Relaxed surfaces of MgN4Re2 (P-3m1)

Miller indices refer to the conventional cell with roughly a = 2.8 Å, c = 10.5 Å. A slab's termination, or an adsorbate's site, needn't be the most stable one. Unless it was free, the lattice is the bulk crystal's, which may come from another functional.

A (0001) slab (MgN4Re2), relaxed in r2SCAN:
7
Lattice="2.8451 0 0 -1.4226 2.4639 0 0 0 22.2477" pbc="T T F"
N 1.423 0.821 7.258
Re 0 1.643 8.445
N 1.423 0.821 9.764
Mg 0 0 11.124
N 0 1.643 12.483
Re 1.423 0.821 13.803
N 0 1.643 14.99
